Relaxed structures from a DFT study of a Ga vacancy near the interface of Al2O3 on GaN(0001)

They can include metastable forms and reference structures, such as a clean host or a free molecule. Learned potentials proposed many of the starting structures, and made any amorphous part.

A periodic cell (Al52Ga74H4N75O79, charge +4, net moment 1 μB), relaxed in HSE06:
284
Lattice="11.4785 0 0 -0.4415 11.47 0 -0.3313 -0.3754 23.6772" pbc="T T T"
N 8.76 2.459 0.107
N 2.538 4.011 0.093
N 7.88 5.498 0.053
N 0.815 10.093 0.054
N 6.556 0.181 0.246
N 0.353 1.7 0.201
N 10.969 4.794 0.163
N 4.766 6.269 0.177
N 6.985 8.559 0.17
N 3.93 9.369 0.223
N 1.699 7.075 0.279
N 10.064 7.839 0.293
N 9.177 10.904 0.268
Ga 5.178 1.489 0.684
Ga 2.172 2.201 0.71
Ga 7.372 3.74 0.67
Ga 8.317 0.738 0.845
Ga 10.487 3.012 0.78
Ga 4.325 4.477 0.753
Ga 1.244 5.258 0.815
Ga 9.588 6.022 0.815
Ga 6.57 6.758 0.774
Ga 3.5 7.579 0.831
Ga 0.354 8.37 0.847
Ga 5.693 9.841 0.839
Ga 2.564 10.634 0.752
Ga 10.984 11.351 0.79
Ga 8.708 9.099 0.88
N 5.193 1.473 2.678
N 2.118 2.231 2.685
N 10.503 3 2.734
N 7.4 3.756 2.679
N 4.315 4.519 2.72
N 6.536 6.816 2.74
N 2.549 10.655 2.721
N 10.96 11.41 2.743
N 8.293 0.724 2.78
N 1.237 5.294 2.76
N 9.616 6.054 2.781
N 3.447 7.592 2.775
N 0.357 8.364 2.799
N 8.733 9.123 2.825
N 5.657 9.888 2.78
Ga 3.438 0.97 3.34
Ga 5.644 3.247 3.329
Ga 7.836 5.526 3.348
Ga 6.515 0.219 3.366
Ga 0.359 1.732 3.354
Ga 8.727 2.515 3.366
Ga 2.558 4.005 3.354
Ga 10.949 4.776 3.368
Ga 4.771 6.301 3.354
Ga 1.685 7.074 3.386
Ga 10.064 7.841 3.395
Ga 6.955 8.598 3.392
Ga 3.875 9.393 3.366
Ga 0.803 10.159 3.39
Ga 9.185 10.929 3.379
N 6.513 0.231 5.333
N 3.418 0.989 5.314
N 0.341 1.746 5.33
N 8.728 2.522 5.341
N 5.635 3.275 5.303
N 2.537 4.034 5.323
N 10.94 4.79 5.335
N 7.833 5.563 5.318
N 4.764 6.338 5.322
N 3.857 9.413 5.335
N 9.177 10.95 5.346
N 1.671 7.09 5.356
N 10.062 7.868 5.423
N 6.947 8.636 5.356
N 0.783 10.18 5.356
Ga 5.178 1.502 5.934
Ga 7.389 3.785 5.942
Ga 4.307 4.552 5.916
Ga 9.595 6.032 5.902
Ga 6.524 6.845 5.95
Ga 3.448 7.62 5.93
Ga 0.394 8.4 5.93
Ga 8.698 9.187 5.91
Ga 11.377 -0.019 5.978
Ga 8.274 0.74 5.957
Ga 2.1 2.257 5.961
Ga 10.498 3.012 5.962
Ga 1.219 5.301 5.958
Ga 5.617 9.925 5.954
Ga 2.546 10.693 5.968
N 8.273 0.73 7.94
N 5.154 1.519 7.895
N 2.078 2.276 7.94
N 10.489 3.037 7.946
N 7.392 3.816 7.912
N 4.29 4.588 7.874
N 1.185 5.325 7.944
N 9.593 6.083 7.918
N 6.54 6.887 7.924
N 3.429 7.646 7.891
N 8.726 9.193 7.932
N 5.607 9.942 7.929
N -0.112 -0.009 7.966
N 0.367 8.425 7.986
N 2.513 10.704 7.952
Ga 10.051 7.886 8.089
Ga 6.477 0.271 8.536
Ga 8.709 2.526 8.512
Ga 5.602 3.304 8.479
Ga 2.549 4.058 8.528
Ga 7.828 5.593 8.55
Ga 4.755 6.366 8.483
Ga 1.688 7.105 8.5
Ga 6.95 8.689 8.516
Ga 3.835 9.426 8.533
Ga 3.406 1.018 8.573
Ga 0.329 1.769 8.597
Ga 10.895 4.82 8.565
Ga 0.769 10.231 8.598
Ga 9.176 10.965 8.591
N 5.572 3.326 10.415
N 4.783 6.398 10.419
N 1.889 6.911 10.447
N 6.431 0.319 10.5
N 3.368 1.031 10.546
N 8.694 2.541 10.468
N 2.568 4.069 10.501
N 7.808 5.599 10.54
N 6.952 8.762 10.479
N 3.771 9.457 10.512
N 0.311 1.783 10.6
N 10.835 4.827 10.579
O 0.785 10.47 10.585
N 9.22 10.979 10.592
N 10.489 7.844 10.813
Ga 7.302 3.757 11.031
Ga 8.192 0.806 11.145
Ga 10.425 2.984 11.139
Ga 4.341 4.637 11.072
Ga 1.185 5.252 11.082
Ga 6.5 6.933 11.071
Ga 3.517 7.666 11.146
Ga 5.542 10.014 11.066
Ga 5.101 1.608 11.165
Ga 2.093 2.325 11.186
N -0.016 8.131 11.225
Ga 2.542 10.754 11.22
Ga -0.135 0.077 11.378
Ga 8.46 9.461 11.364
Ga 9.414 5.672 11.516
H 8.234 0.593 12.675
O 6.605 7.385 12.829
O 7.249 3.403 12.851
O 4.7 4.767 12.929
O 0.972 5.135 12.885
O 3.897 7.531 12.929
O 9.116 8.851 12.923
O 5.378 10.001 12.912
O 4.747 1.937 12.953
O 1.76 2.589 13.002
O 10.29 3.041 13.066
O 8.999 6.053 13.244
O 2.556 10.875 13.167
O -0.013 0.048 13.431
Al 8.124 7.604 13.723
O 0.234 7.866 13.726
Al 5.543 3.305 13.759
Al 0.386 3.684 13.808
Al 8.6 2.885 13.908
Al 4.018 6.069 13.942
Al 5.331 8.334 13.861
Al 4.209 10.812 13.977
Al 0.829 6.351 14.171
Al 1.157 11.159 14.278
Al 2.755 2.512 14.471
Al 10.544 8.894 14.487
O 8.589 1.238 14.668
O 2.476 6.104 14.82
Al 10.167 0.387 14.866
O -0.379 5.153 14.888
O 6.977 8.526 14.877
O 4.115 3.541 15.042
O 4.304 9.395 15.024
O 5.224 0.558 15.121
Al 9.275 5.657 15.078
O 5.117 6.82 15.055
O 6.658 2.882 15.172
O 8.938 3.926 15.228
O 9.498 7.544 15.217
O 9.4 10.164 15.189
O 2.253 0.974 15.331
O 1.316 3.26 15.322
O 0.59 9.886 15.353
Al 6.941 1.086 15.536
O 7.498 5.829 15.758
Al 7.942 9.547 15.971
O 10.835 1.317 16.23
Al 6.49 7.237 16.187
Al 7.446 4.07 16.359
O 7.035 10.95 16.376
Al 1.016 1.973 16.61
Al 2.439 6.466 16.559
Al -0.157 4.97 16.678
Al 4.072 9.124 16.724
Al 4.66 0.856 16.802
Al 4.343 3.93 16.777
O 0.755 6.395 16.849
O 2.54 8.228 16.782
Al 0.98 9.169 16.946
O 9.71 5.734 17.052
O 6.29 1.424 17.249
Al 9.563 7.526 17.237
O 7.925 8.229 17.154
O 3.824 2.323 17.354
O 5.943 4.395 17.418
O 3.257 5.187 17.446
O 5.293 7.973 17.37
O 10.775 8.841 17.41
O -0.003 3.405 17.469
O 4.021 10.724 17.527
Al 9.898 2.272 17.674
O 8.62 3.548 17.719
Al 7.297 0.238 17.984
O 8.857 0.904 18.238
O 1.59 1.378 18.206
O 1.6 9.836 18.498
Al 9.081 5.008 18.7
Al 3.316 2.302 19.1
O 9.77 7.301 19.063
Al 5.09 7.642 19.109
Al 10.316 9.236 19.162
O 6.011 10.792 19.234
Al 1.583 -0.063 19.267
Al 5.9 4.594 19.262
O -0.572 10.956 19.303
O 10.602 2.106 19.368
Al 0.319 3.401 19.429
O 2.128 3.669 19.356
O 10.764 4.921 19.387
Al 2.942 5.299 19.411
O 4.67 5.975 19.439
O 1.704 6.632 19.439
O 3.782 8.801 19.428
O 8.725 10.072 19.37
Al 4.182 10.626 19.451
Al 9.916 0.439 19.606
O 3.473 0.562 19.635
O 4.809 3.246 19.71
O 7.585 5.089 19.674
Al 1.984 8.428 19.695
Al -0.17 6.641 19.827
Al 7.165 9.639 19.887
O 6.523 8.064 19.951
O 0.184 8.485 20.125
O 1.627 -0.306 21.154
O 9.298 0.621 21.319
O 6.761 2.105 21.326
O 0.526 3.578 21.324
O 3.059 5.115 21.316
O 4.041 10.6 21.363
O 3.388 2.268 21.528
O 5.836 4.771 21.513
O 10.793 6.277 21.55
O 2.091 8.635 21.505
Al 5.262 2.932 21.587
O 9.003 3.844 21.584
O 7.272 9.73 21.647
Al 3.2 0.434 21.708
Al 7.636 5.109 21.676
O 8.04 6.892 21.725
O 10.056 9.25 21.739
O 4.856 7.628 21.753
Al 0.511 9.568 21.785
Al 8.368 2.124 21.898
Al 2.236 3.63 21.888
Al 6.658 8.049 21.912
Al 10.629 4.503 21.973
Al 4.497 5.884 21.992
Al 9.65 7.51 22.135
Al 3.704 8.988 22.055
Al 8.792 10.477 22.118
H 6.253 -0.232 22.904
H 0.005 1.314 22.859
H 1.367 6.733 22.938
N 5.272 2.869 23.648
N 3.113 0.518 23.668

A periodic cell (Al52Ga74H4N75O79, charge +3), relaxed in HSE06:
284
Lattice="11.4785 0 0 -0.4415 11.47 0 -0.3313 -0.3754 23.6772" pbc="T T T"
N 8.762 2.457 0.109
N 2.539 4.008 0.093
N 7.881 5.497 0.051
N 0.816 10.093 0.051
N 6.558 0.179 0.247
N 0.354 1.699 0.202
N 10.971 4.792 0.156
N 4.768 6.267 0.177
N 6.986 8.557 0.167
N 3.932 9.368 0.221
N 1.701 7.073 0.273
N 10.066 7.838 0.287
N 9.178 10.902 0.266
Ga 5.179 1.488 0.689
Ga 2.173 2.2 0.715
Ga 7.374 3.739 0.675
Ga 8.319 0.736 0.849
Ga 10.489 3.013 0.783
Ga 4.326 4.477 0.757
Ga 1.245 5.256 0.816
Ga 9.591 6.02 0.815
Ga 6.572 6.756 0.778
Ga 3.501 7.578 0.833
Ga 0.356 8.368 0.845
Ga 5.695 9.838 0.843
Ga 2.565 10.633 0.755
Ga 10.984 11.35 0.794
Ga 8.71 9.097 0.88
N 5.194 1.473 2.679
N 2.12 2.232 2.686
N 10.505 3 2.734
N 7.402 3.756 2.68
N 4.316 4.519 2.72
N 6.537 6.816 2.74
N 2.55 10.655 2.721
N 10.961 11.409 2.744
N 8.295 0.723 2.782
N 1.238 5.294 2.756
N 9.618 6.053 2.774
N 3.448 7.592 2.771
N 0.36 8.364 2.79
N 8.735 9.123 2.819
N 5.659 9.886 2.78
Ga 3.439 0.969 3.347
Ga 5.645 3.248 3.336
Ga 6.516 0.218 3.372
Ga 0.36 1.732 3.36
Ga 8.729 2.515 3.372
Ga 2.558 4.008 3.362
Ga 10.951 4.779 3.376
Ga 7.84 5.528 3.355
Ga 4.771 6.302 3.362
Ga 1.685 7.075 3.392
Ga 10.067 7.841 3.399
Ga 6.96 8.598 3.4
Ga 3.877 9.39 3.374
Ga 0.805 10.155 3.396
Ga 9.187 10.925 3.387
N 6.514 0.231 5.335
N 3.42 0.991 5.316
N 0.343 1.748 5.331
N 8.73 2.522 5.342
N 5.636 3.277 5.305
N 2.536 4.038 5.324
N 10.941 4.795 5.336
N 7.836 5.566 5.32
N 4.762 6.341 5.323
N 1.67 7.092 5.347
N 3.859 9.413 5.335
N 9.179 10.946 5.35
N 10.065 7.868 5.399
N 6.953 8.637 5.359
N 0.785 10.177 5.355
Ga 5.179 1.503 5.943
Ga 7.392 3.788 5.948
Ga 4.306 4.556 5.926
Ga 9.6 6.044 5.916
Ga 3.439 7.619 5.95
Ga 8.712 9.175 5.927
Ga 11.382 -0.021 5.984
Ga 8.278 0.738 5.963
Ga 2.102 2.262 5.97
Ga 10.501 3.018 5.969
Ga 1.22 5.312 5.979
Ga 6.523 6.845 5.958
Ga 0.391 8.394 5.952
Ga 5.62 9.922 5.962
Ga 2.548 10.691 5.976
N 8.276 0.732 7.942
N 5.157 1.52 7.9
N 2.082 2.281 7.942
N 10.491 3.039 7.947
N 7.393 3.817 7.914
N 4.29 4.59 7.877
N 1.185 5.335 7.946
N 9.594 6.088 7.916
N 6.538 6.886 7.926
N 3.423 7.649 7.895
N 8.735 9.187 7.936
N 5.611 9.942 7.931
N -0.108 -0.007 7.967
N 0.37 8.428 7.962
N 2.518 10.707 7.952
Ga 10.066 7.884 8.177
Ga 6.48 0.269 8.543
Ga 8.712 2.53 8.517
Ga 5.601 3.309 8.487
Ga 2.543 4.071 8.545
Ga 4.745 6.374 8.5
Ga 6.955 8.687 8.52
Ga 3.835 9.42 8.545
Ga 3.406 1.02 8.581
Ga 0.333 1.771 8.599
Ga 10.902 4.828 8.572
Ga 7.83 5.597 8.554
Ga 1.69 7.112 8.611
Ga 0.773 10.219 8.597
Ga 9.179 10.964 8.592
N 5.575 3.329 10.421
N 4.782 6.404 10.427
N 6.439 0.314 10.504
N 8.699 2.546 10.47
N 2.562 4.069 10.508
N 7.81 5.605 10.544
N 1.748 7.048 10.499
N 6.966 8.759 10.482
N 3.782 9.451 10.515
N 3.37 1.03 10.551
N 0.313 1.788 10.6
N 10.844 4.835 10.579
N 10.392 7.926 10.559
O 0.789 10.481 10.578
N 9.222 10.984 10.595
Ga 7.305 3.763 11.033
Ga 1.219 5.357 11.049
Ga 8.199 0.808 11.145
Ga 10.438 3.002 11.13
Ga 4.33 4.647 11.064
Ga 6.484 6.933 11.069
Ga 3.412 7.635 11.12
Ga 5.545 10.001 11.065
Ga 5.106 1.605 11.162
Ga 2.097 2.339 11.183
N -0.204 8.186 11.176
Ga 2.548 10.741 11.211
Ga 8.495 9.436 11.346
Ga -0.129 0.081 11.368
Ga 9.425 5.676 11.505
H 8.248 0.63 12.678
O 6.603 7.385 12.829
O 7.256 3.409 12.857
O 4.694 4.758 12.933
O 0.982 5.121 12.864
O 3.896 7.526 12.912
O 9.119 8.857 12.938
O 5.386 10.004 12.914
O 4.775 1.916 12.957
O 1.764 2.573 13.009
O 10.298 3.039 13.065
O 9.003 6.06 13.238
O 2.556 10.883 13.169
O -0.017 0.051 13.438
Al 8.118 7.605 13.717
Al 5.545 3.302 13.753
Al 0.398 3.685 13.788
O 0.242 7.876 13.755
Al 5.316 8.331 13.841
Al 8.616 2.883 13.896
Al 4.008 6.074 13.927
Al 4.211 10.818 13.967
Al 0.838 6.35 14.12
Al 1.157 11.164 14.276
Al 2.748 2.512 14.479
Al 10.526 8.895 14.464
O 8.593 1.244 14.679
O 2.466 6.1 14.82
Al 10.17 0.385 14.865
O -0.37 5.171 14.882
O 6.969 8.524 14.877
O 4.112 3.528 15.045
O 4.295 9.395 15.015
O 5.225 0.552 15.127
Al 9.281 5.661 15.064
O 5.106 6.817 15.051
O 6.652 2.883 15.179
O 8.942 3.929 15.22
O 9.489 7.546 15.22
O 9.398 10.165 15.197
O 2.249 0.978 15.342
O 1.305 3.264 15.324
O 0.59 9.905 15.363
Al 6.939 1.089 15.535
O 7.497 5.828 15.755
Al 7.938 9.542 15.968
O 10.832 1.31 16.237
Al 6.482 7.235 16.174
Al 7.451 4.072 16.35
O 7.034 10.948 16.375
Al 1.013 1.967 16.608
Al 2.429 6.454 16.557
Al -0.153 4.958 16.664
Al 4.065 9.117 16.71
Al 4.658 0.851 16.801
Al 4.349 3.925 16.773
O 2.532 8.219 16.781
O 0.765 6.358 16.925
Al 0.978 9.173 16.939
O 9.711 5.728 17.048
Al 9.562 7.521 17.227
O 7.923 8.23 17.158
O 6.287 1.419 17.254
O 3.827 2.32 17.359
O 5.947 4.391 17.418
O 3.269 5.185 17.446
O 5.288 7.972 17.365
O 10.779 8.833 17.41
O -0.009 3.398 17.472
O 4.018 10.716 17.525
Al 9.897 2.266 17.673
O 8.62 3.543 17.715
Al 7.295 0.232 17.981
O 8.853 0.899 18.245
O 1.588 1.377 18.209
O 1.601 9.834 18.498
Al 9.084 5.006 18.692
Al 3.318 2.299 19.101
O 9.77 7.293 19.059
Al 5.089 7.638 19.102
Al 10.318 9.228 19.156
O 6.011 10.784 19.232
Al 1.583 -0.066 19.265
Al 5.904 4.591 19.257
O -0.571 10.95 19.302
O 10.602 2.099 19.37
Al 0.32 3.395 19.423
O 2.13 3.667 19.355
O 10.758 4.91 19.398
Al 2.947 5.295 19.407
O 4.675 5.972 19.441
O 3.782 8.796 19.432
O 8.728 10.065 19.371
Al 4.18 10.62 19.445
O 1.713 6.628 19.461
Al 9.916 0.434 19.606
O 3.475 0.558 19.633
O 4.812 3.244 19.713
O 7.588 5.083 19.673
Al 1.983 8.424 19.694
Al -0.166 6.633 19.817
O 6.521 8.058 19.95
Al 7.166 9.632 19.882
O 0.184 8.48 20.122
O 1.627 -0.305 21.153
O 9.298 0.617 21.32
O 6.762 2.1 21.328
O 0.53 3.571 21.323
O 3.066 5.106 21.317
O 4.042 10.598 21.361
O 3.39 2.264 21.526
O 5.84 4.769 21.515
O 10.796 6.275 21.546
O 2.09 8.639 21.505
Al 5.265 2.931 21.589
O 9.003 3.839 21.584
O 7.273 9.726 21.643
Al 3.201 0.431 21.708
Al 7.638 5.106 21.676
O 8.042 6.89 21.722
O 10.057 9.248 21.737
O 4.856 7.625 21.754
Al 0.511 9.568 21.784
Al 8.369 2.12 21.901
Al 2.238 3.626 21.889
Al 6.658 8.045 21.912
Al 10.632 4.5 21.965
Al 4.5 5.88 21.994
Al 9.653 7.506 22.131
Al 3.705 8.986 22.055
Al 8.791 10.473 22.118
H 6.255 -0.233 22.905
H 0.008 1.314 22.86
H 1.37 6.73 22.932
N 5.273 2.868 23.648
N 3.115 0.517 23.668

A periodic cell (Al52Ga74H4N75O79, charge +2, net moment 1 μB), relaxed in HSE06:
284
Lattice="11.4785 0 0 -0.4415 11.47 0 -0.3313 -0.3754 23.6772" pbc="T T T"
N 7.882 5.495 0.048
N 0.816 10.093 0.049
N 8.763 2.454 0.11
N 2.539 4.007 0.094
N 10.973 4.79 0.15
N 6.559 0.177 0.249
N 0.355 1.697 0.204
N 4.768 6.266 0.177
N 6.986 8.555 0.166
N 3.932 9.366 0.222
N 1.702 7.071 0.27
N 10.067 7.836 0.282
N 9.179 10.901 0.264
Ga 5.18 1.486 0.694
Ga 2.174 2.198 0.72
Ga 7.375 3.739 0.679
Ga 10.491 3.013 0.785
Ga 4.326 4.475 0.761
Ga 1.244 5.256 0.819
Ga 9.593 6.018 0.813
Ga 6.573 6.755 0.782
Ga 3.5 7.576 0.838
Ga 0.357 8.367 0.845
Ga 5.695 9.835 0.849
Ga 2.564 10.631 0.761
Ga 10.985 11.346 0.8
Ga 8.321 0.732 0.854
Ga 8.711 9.095 0.88
N 5.194 1.47 2.681
N 2.12 2.229 2.688
N 10.506 2.999 2.734
N 7.402 3.754 2.68
N 4.315 4.518 2.721
N 6.537 6.815 2.741
N 2.549 10.652 2.724
N 10.96 11.405 2.747
N 8.296 0.718 2.784
N 1.236 5.294 2.757
N 9.617 6.049 2.766
N 3.446 7.591 2.773
N 0.359 8.363 2.783
N 8.734 9.121 2.812
N 5.659 9.883 2.783
Ga 5.645 3.247 3.341
Ga 6.517 0.215 3.379
Ga 3.438 0.966 3.356
Ga 0.359 1.728 3.366
Ga 8.73 2.512 3.376
Ga 2.556 4.008 3.368
Ga 10.948 4.78 3.385
Ga 7.843 5.528 3.363
Ga 4.77 6.302 3.368
Ga 1.679 7.078 3.403
Ga 10.067 7.838 3.401
Ga 6.965 8.597 3.411
Ga 3.876 9.388 3.382
Ga 0.802 10.148 3.409
Ga 9.187 10.917 3.4
N 6.514 0.228 5.337
N 3.419 0.987 5.32
N 0.342 1.745 5.331
N 8.73 2.516 5.339
N 5.634 3.274 5.305
N 2.535 4.037 5.326
N 10.936 4.798 5.338
N 7.838 5.565 5.321
N 4.757 6.34 5.324
N 3.86 9.411 5.339
N 1.659 7.098 5.354
N 10.063 7.863 5.37
N 6.96 8.636 5.363
N 0.781 10.167 5.362
N 9.18 10.935 5.357
Ga 4.305 4.554 5.933
Ga 9.602 6.063 5.944
Ga 11.383 -0.026 5.994
Ga 8.281 0.731 5.97
Ga 5.18 1.5 5.952
Ga 2.1 2.26 5.977
Ga 10.499 3.018 5.973
Ga 7.394 3.787 5.951
Ga 1.216 5.315 5.986
Ga 6.522 6.844 5.962
Ga 3.429 7.619 5.958
Ga 0.359 8.387 5.992
Ga 8.731 9.154 5.959
Ga 5.623 9.918 5.969
Ga 2.542 10.685 5.987
N 8.277 0.729 7.943
N 5.159 1.518 7.905
N 2.082 2.28 7.945
N 10.49 3.033 7.941
N 7.39 3.808 7.908
N 4.292 4.587 7.88
N 1.186 5.337 7.945
N 9.588 6.086 7.914
N 6.529 6.884 7.921
N 3.414 7.65 7.9
N 8.741 9.176 7.941
N 5.612 9.941 7.935
N -0.104 -0.009 7.971
N 0.344 8.425 7.978
N 2.516 10.704 7.959
Ga 10.052 7.867 8.413
Ga 8.713 2.528 8.525
Ga 5.604 3.308 8.499
Ga 2.54 4.075 8.548
Ga 4.738 6.375 8.503
Ga 6.961 8.684 8.519
Ga 6.484 0.267 8.552
Ga 3.406 1.019 8.587
Ga 0.33 1.77 8.608
Ga 10.898 4.824 8.573
Ga 7.825 5.59 8.553
Ga 1.671 7.125 8.621
Ga 3.836 9.42 8.553
Ga 0.769 10.205 8.619
Ga 9.182 10.954 8.59
N 5.59 3.335 10.432
N 4.766 6.411 10.428
N 6.451 0.311 10.512
N 8.701 2.541 10.472
N 2.563 4.078 10.507
N 7.794 5.596 10.528
N 1.72 7.068 10.508
N 10.143 7.672 10.517
N 6.983 8.751 10.48
N 3.796 9.455 10.523
N 3.387 1.046 10.555
N 0.309 1.803 10.604
N 10.846 4.828 10.562
O 0.821 10.537 10.57
N 9.233 10.974 10.592
Ga 7.331 3.785 11.045
Ga 1.2 5.368 11.031
N -0.397 8.211 11.017
Ga 8.218 0.796 11.147
Ga 10.431 3.036 11.128
Ga 4.332 4.648 11.062
Ga 6.481 6.924 11.054
Ga 3.391 7.64 11.121
Ga 5.57 9.993 11.069
Ga 5.122 1.613 11.167
Ga 2.096 2.347 11.175
Ga 2.566 10.755 11.212
Ga 8.576 9.369 11.296
Ga -0.121 0.087 11.355
Ga 9.472 5.905 11.384
H 8.278 0.651 12.683
O 6.583 7.39 12.819
O 7.26 3.399 12.866
O 4.696 4.76 12.935
O 0.997 5.125 12.854
O 3.881 7.527 12.917
O 5.386 10.005 12.918
O 4.783 1.916 12.966
O 1.774 2.58 13.007
O 9.114 8.879 12.961
O 10.318 3.022 13.071
O 8.999 6.084 13.201
O 2.564 10.899 13.173
O -0.012 0.057 13.445
Al 8.105 7.604 13.692
Al 5.556 3.307 13.751
Al 0.406 3.692 13.773
O 0.265 7.905 13.77
Al 5.307 8.332 13.833
Al 8.643 2.885 13.877
Al 4.002 6.072 13.927
Al 4.215 10.824 13.965
Al 0.841 6.366 14.09
Al 1.164 11.175 14.277
Al 10.495 8.895 14.413
Al 2.751 2.526 14.476
O 8.599 1.256 14.692
O 2.457 6.101 14.823
Al 10.179 0.387 14.86
O -0.368 5.191 14.866
O 6.967 8.522 14.872
O 4.11 3.542 15.046
Al 9.28 5.671 15.006
O 4.289 9.398 15.014
O 5.233 0.552 15.131
O 5.098 6.819 15.053
O 6.638 2.89 15.198
O 8.945 3.939 15.202
O 9.494 7.548 15.22
O 9.406 10.169 15.203
O 2.255 0.997 15.345
O 1.3 3.276 15.322
O 0.61 9.938 15.379
Al 6.945 1.1 15.538
O 7.497 5.833 15.74
Al 7.942 9.54 15.956
O 10.837 1.31 16.241
Al 6.483 7.237 16.163
Al 7.462 4.082 16.337
O 7.038 10.946 16.371
Al 1.017 1.97 16.6
Al -0.164 4.952 16.642
Al 2.418 6.445 16.56
Al 4.06 9.112 16.705
Al 4.662 0.849 16.8
Al 4.361 3.929 16.77
O 2.527 8.211 16.789
Al 0.98 9.184 16.932
O 9.707 5.723 17.048
O 0.765 6.33 16.964
Al 9.568 7.517 17.206
O 7.927 8.232 17.154
O 6.289 1.412 17.263
O 3.838 2.323 17.358
O 5.956 4.4 17.42
O 3.278 5.186 17.449
O 5.29 7.974 17.363
O 10.787 8.828 17.411
O -0.013 3.399 17.471
O 4.018 10.712 17.525
Al 9.9 2.26 17.668
O 8.623 3.537 17.706
Al 7.3 0.222 17.976
O 8.855 0.895 18.246
O 1.595 1.381 18.208
O 1.606 9.836 18.501
Al 9.087 5.004 18.682
Al 3.319 2.3 19.093
O 9.773 7.294 19.054
Al 5.091 7.637 19.097
Al 10.32 9.222 19.148
O 6.014 10.777 19.23
Al 1.585 -0.065 19.262
Al 5.908 4.59 19.254
O -0.568 10.948 19.299
O 10.606 2.095 19.368
Al 0.321 3.395 19.416
O 2.132 3.667 19.352
O 10.752 4.903 19.41
Al 2.95 5.294 19.404
O 4.679 5.972 19.445
O 3.785 8.794 19.434
O 8.732 10.062 19.374
Al 4.181 10.618 19.44
O 1.718 6.627 19.473
Al 9.919 0.431 19.605
O 3.48 0.56 19.633
O 4.814 3.245 19.714
O 7.594 5.078 19.673
Al 1.985 8.424 19.692
Al -0.165 6.63 19.808
O 6.521 8.053 19.949
Al 7.17 9.625 19.878
O 0.186 8.479 20.121
O 1.628 -0.303 21.152
O 9.299 0.615 21.319
O 6.763 2.098 21.33
O 0.534 3.567 21.32
O 3.071 5.101 21.318
O 4.044 10.597 21.361
O 3.393 2.263 21.53
O 5.843 4.768 21.516
O 10.8 6.275 21.543
O 2.092 8.642 21.504
Al 5.265 2.931 21.59
O 9.004 3.834 21.586
O 7.274 9.723 21.64
Al 3.203 0.431 21.709
Al 7.641 5.104 21.676
O 8.044 6.888 21.72
O 10.059 9.248 21.737
O 4.857 7.624 21.756
Al 0.512 9.568 21.782
Al 8.37 2.118 21.903
Al 2.24 3.624 21.891
Al 6.659 8.043 21.913
Al 10.635 4.499 21.957
Al 4.502 5.879 21.995
Al 9.656 7.505 22.128
Al 3.706 8.986 22.056
Al 8.793 10.471 22.116
H 6.256 -0.236 22.908
H 0.009 1.31 22.862
H 1.372 6.725 22.93
N 5.273 2.866 23.649
N 3.116 0.514 23.669
